Relaxed structures: Fm-3m CoSi2(110) on Fm-3m CaS(100)

5 cells of CoSi2(110) on 6 of CaS(100), with [1-11] along [01-3]; the film is strained by +1.6% and −4.2% in the plane and +1.0% along its normal. The learned potential PET-MAD placed the film on the substrate, for up to three pairs of terminations. DFT then relaxed up to 6 Å on each side of the interface, with the rest of the substrate held and the rest of the film rigid, and the same atoms of each slab alone.

The interface (42 Ca, 35 Co, 42 S and 70 Si atoms), relaxed in r2SCAN+rVV10:
189
Lattice="4.0193 8.0386 0 -8.0386 8.0386 0 0 0 44.8" pbc="T T F"
S -2.006 2.008 6.846
S -6.026 6.027 6.846
S -2.006 6.027 6.846
S 2.013 6.027 6.846
S -6.026 10.046 6.846
S -2.006 10.046 6.846
Ca -4.016 4.017 6.928
Ca 0.003 4.017 6.928
Ca -8.035 8.036 6.928
Ca -4.016 8.036 6.928
Ca 0.003 8.036 6.928
Ca -4.016 12.055 6.928
S 0 -0.001 9.721
Ca -2.007 2.009 9.686
S -4.019 4.019 9.721
S 0 4.019 9.721
Ca -6.027 6.028 9.686
Ca -2.007 6.028 9.686
Ca 2.012 6.028 9.686
S -4.019 8.038 9.721
S 0 8.038 9.721
Ca -6.027 10.047 9.686
Ca -2.007 10.047 9.686
S -4.019 12.057 9.721
Ca 0 0 12.543
S -2.01 2.01 12.543
Ca -4.019 4.019 12.543
Ca 0 4.019 12.543
S -6.029 6.029 12.543
S -2.01 6.029 12.543
S 2.01 6.029 12.543
Ca -4.019 8.039 12.543
Ca 0 8.039 12.543
S -6.029 10.048 12.543
S -2.01 10.048 12.543
Ca -4.019 12.058 12.543
S 0 0 15.386
Ca -2.01 2.01 15.386
S -4.019 4.019 15.386
S 0 4.019 15.386
Ca -6.029 6.029 15.386
Ca -2.01 6.029 15.386
Ca 2.01 6.029 15.386
S -4.019 8.039 15.386
S 0 8.039 15.386
Ca -6.029 10.048 15.386
Ca -2.01 10.048 15.386
S -4.019 12.058 15.386
Ca 0 0 18.228
S -2.01 2.01 18.228
Ca -4.019 4.019 18.228
Ca 0 4.019 18.228
S -6.029 6.029 18.228
S -2.01 6.029 18.228
S 2.01 6.029 18.228
Ca -4.019 8.039 18.228
Ca 0 8.039 18.228
S -6.029 10.048 18.228
S -2.01 10.048 18.228
Ca -4.019 12.058 18.228
Ca -2.013 6.01 21.041
S -4.009 8.045 21.003
Ca -6.009 10.085 21.029
S -0.013 0.037 21.054
Ca -2.033 2.037 21.097
S 0.006 4.03 21.083
Ca 2.053 6.017 21.095
Ca -6.021 6.069 21.067
S 0.03 8.017 21.059
Ca -2 10.025 21.065
S -3.96 12.08 21.08
S -0.038 12.052 21.081
Ca 0.052 0.129 23.843
S -2.035 5.975 23.795
Ca -4.003 8.065 23.788
S -5.977 10.133 23.756
Ca -4.069 4.093 23.924
Ca -0.013 7.943 23.851
Ca -3.935 12.01 23.932
Ca 0.024 4.034 23.97
S 2.238 6.049 24.03
S -5.968 6.211 23.966
S -2.024 9.901 23.96
S 1.829 10.067 24.037
Co -5.61 7.189 26.398
Co -2.335 8.991 26.384
Co 0.91 10.474 26.392
Co -4.848 13.723 26.395
Si -3.339 6.937 26.637
Si -4.61 9.263 26.638
Si -1.346 11.05 26.611
Si -2.588 13.164 26.604
Si -0.824 1.994 26.676
Si -2.115 4.428 26.692
Si 0.912 6.143 26.673
Si -0.109 8.403 26.717
Si -5.817 11.714 26.705
Si -3.818 15.797 26.717
Co 0.052 4.063 26.776
Co -2.779 5.706 28.414
Si -5.035 6.114 28.413
Si 2.663 6.809 28.443
Si -1.781 7.767 28.445
Si -6.156 8.398 28.443
Si 1.452 9.362 28.444
Si -2.905 10.048 28.41
Co -5.161 10.46 28.449
Si 0.273 11.647 28.451
Co -1.965 12.104 28.549
Si -4.202 12.566 28.454
Co -0.343 0.812 28.594
Si 0.63 2.862 28.585
Si -0.53 5.275 28.581
Co 0.443 7.325 28.601
Si -0.941 2.015 30.422
Co 0.046 4.069 30.431
Si -2.194 4.532 30.377
Si 1.039 6.12 30.423
Si -3.341 6.829 30.375
Co -5.562 7.279 30.359
Si -0.137 8.485 30.435
Co -2.377 8.889 30.358
Si -4.599 9.34 30.387
Co 0.859 10.523 30.361
Si -1.381 10.933 30.407
Si -5.751 11.645 30.384
Si -2.542 13.276 30.407
Co -4.781 13.692 30.363
Si -3.783 15.729 30.433
Co -0.352 0.853 32.29
Si 0.631 2.906 32.29
Si -0.533 5.229 32.291
Co -2.764 5.676 32.29
Si -4.997 6.121 32.29
Si 2.683 6.836 32.291
Co 0.452 7.283 32.29
Si -1.781 7.729 32.29
Si -6.16 8.444 32.291
Si 1.434 9.337 32.29
Si -2.944 10.052 32.291
Co -5.176 10.499 32.29
Si 0.271 11.659 32.291
Co -1.96 12.106 32.29
Si -4.193 12.552 32.29
Si -0.935 2.017 34.159
Co 0.048 4.067 34.2
Si -2.18 4.511 34.159
Si 1.035 6.118 34.159
Si -3.347 6.841 34.159
Co -5.579 7.283 34.2
Si -0.131 8.448 34.159
Co -2.363 8.891 34.2
Si -4.592 9.334 34.159
Co 0.852 10.498 34.2
Si -1.377 10.942 34.159
Si -5.758 11.664 34.159
Si -2.543 13.271 34.159
Co -4.775 13.714 34.2
Si -3.788 15.765 34.159
Co -0.353 0.853 36.023
Co -2.765 5.676 36.023
Co 0.451 7.283 36.023
Co -5.176 10.499 36.023
Co -1.961 12.107 36.023
Si 0.625 2.919 36.097
Si -0.525 5.219 36.098
Si -5.002 6.134 36.097
Si 2.691 6.827 36.098
Si -1.786 7.742 36.097
Si -6.152 8.435 36.098
Si 1.429 9.35 36.097
Si -2.937 10.042 36.098
Si 0.279 11.65 36.098
Si -4.198 12.565 36.097
Si -0.928 1.997 37.923
Si -2.193 4.529 37.92
Si 1.023 6.136 37.92
Si -3.34 6.82 37.923
Si -0.125 8.428 37.923
Si -4.604 9.352 37.92
Si -1.389 10.959 37.92
Si -5.752 11.643 37.923
Si -2.536 13.251 37.923
Si -3.8 15.782 37.92
Co 0.046 4.065 37.981
Co -5.581 7.281 37.981
Co -2.365 8.888 37.981
Co 0.85 10.496 37.981
Co -4.777 13.711 37.981

The strained slab of Fm-3m CoSi2(110) alone (35 Co and 70 Si atoms), relaxed in r2SCAN+rVV10:
105
Lattice="4.0193 8.0386 0 -8.0386 8.0386 0 0 0 25.6" pbc="T T F"
Si -0.901 2.043 7.147
Co 0.047 4.125 7.078
Si 1.123 6.145 7.142
Si -3.408 6.832 7.141
Co -5.719 7.204 7.092
Si -7.873 7.924 7.11
Co -2.344 8.858 7.082
Co 0.883 10.522 7.068
Si -2.447 13.097 7.111
Co -4.598 13.817 7.091
Si -2.208 4.576 7.151
Si -0.084 8.442 7.154
Si -4.576 9.194 7.189
Si -1.363 10.924 7.151
Si -5.753 11.838 7.191
Si 0.628 2.952 8.966
Si -0.526 5.269 8.975
Si -5.017 6.111 8.994
Si 2.734 6.876 8.992
Co 0.492 7.299 9.039
Si -1.76 7.721 8.976
Si -6.179 8.445 8.99
Si 1.448 9.37 8.976
Si -2.913 10.037 8.967
Co -5.163 10.512 8.951
Si 0.297 11.659 8.977
Si -4.141 12.575 8.989
Co -0.344 0.907 9.083
Co -2.776 5.693 9.051
Co -1.933 12.076 9.079
Si -0.925 2.057 10.928
Co 0.075 4.093 10.889
Si -2.161 4.521 10.905
Si 1.06 6.133 10.903
Si -3.343 6.858 10.908
Co -5.57 7.303 10.892
Si -0.119 8.466 10.902
Co -2.356 8.897 10.89
Si -4.584 9.354 10.88
Co 0.87 10.513 10.902
Si -1.355 10.931 10.928
Si -5.737 11.671 10.88
Si -2.522 13.282 10.913
Co -4.752 13.721 10.891
Si -3.781 15.78 10.915
Co -0.336 0.867 12.798
Si 0.646 2.92 12.798
Si -0.517 5.243 12.798
Co -2.748 5.69 12.798
Si -4.981 6.136 12.798
Si 2.699 6.851 12.798
Co 0.468 7.298 12.798
Si -1.765 7.744 12.798
Si -6.144 8.459 12.798
Si 1.45 9.351 12.798
Si -2.928 10.066 12.798
Co -5.16 10.514 12.798
Si 0.287 11.674 12.798
Co -1.944 12.121 12.798
Si -4.177 12.567 12.798
Si -0.919 2.032 14.667
Co 0.064 4.082 14.708
Si -2.164 4.526 14.667
Si 1.051 6.133 14.667
Si -3.331 6.855 14.667
Co -5.563 7.298 14.708
Si -0.115 8.463 14.667
Co -2.347 8.905 14.708
Si -4.576 9.349 14.667
Co 0.868 10.513 14.708
Si -1.361 10.956 14.667
Si -5.742 11.678 14.667
Si -2.527 13.286 14.667
Co -4.759 13.728 14.708
Si -3.772 15.78 14.667
Co -0.337 0.867 16.531
Co -2.749 5.691 16.531
Co 0.467 7.298 16.531
Co -5.16 10.514 16.531
Co -1.945 12.121 16.531
Si 0.641 2.934 16.605
Si -0.509 5.234 16.605
Si -4.986 6.149 16.605
Si 2.707 6.842 16.605
Si -1.77 7.757 16.605
Si -6.136 8.449 16.605
Si 1.445 9.364 16.605
Si -2.921 10.057 16.605
Si 0.295 11.665 16.605
Si -4.182 12.58 16.605
Si -0.912 2.011 18.43
Si -2.177 4.543 18.428
Si 1.039 6.151 18.428
Si -3.324 6.835 18.43
Si -0.109 8.442 18.43
Si -4.588 9.366 18.428
Si -1.373 10.974 18.428
Si -5.736 11.658 18.43
Si -2.52 13.265 18.43
Si -3.785 15.797 18.428
Co 0.062 4.08 18.489
Co -5.565 7.295 18.489
Co -2.349 8.903 18.489
Co 0.866 10.511 18.489
Co -4.761 13.726 18.489
